Relaxed structures from a DFT study of the gas-phase ligand exchange CuCl + SiH2I2 → CuI + SiH2ClI

They can include metastable forms and fragments. Learned potentials proposed many of the starting structures.

The products' complex (1 Cl, 1 Cu, 2 H, 2 I and 1 Si atoms, singlet), relaxed in ωB97X-D3(BJ):
7
pbc="F F F"
Cu 1.816 0.342 -0.573
Cl -1.179 -1.357 -1.055
I 1.298 -0.807 1.565
Si -0.919 -0.271 0.63
H -1.886 -0.694 1.66
H -0.94 1.174 0.358
I 1.81 1.612 -2.586

The reactants' complex (1 Cl, 1 Cu, 2 H, 2 I and 1 Si atoms, singlet), relaxed in ωB97X-D3(BJ):
7
pbc="F F F"
Cu 1.583 0.791 -0.975
Cl 1.829 2.642 -0.025
I -2.352 -2.073 0.888
Si -0.666 -0.449 0.336
H 0.249 -0.27 1.473
H -1.299 0.776 -0.173
I 0.655 -1.417 -1.523
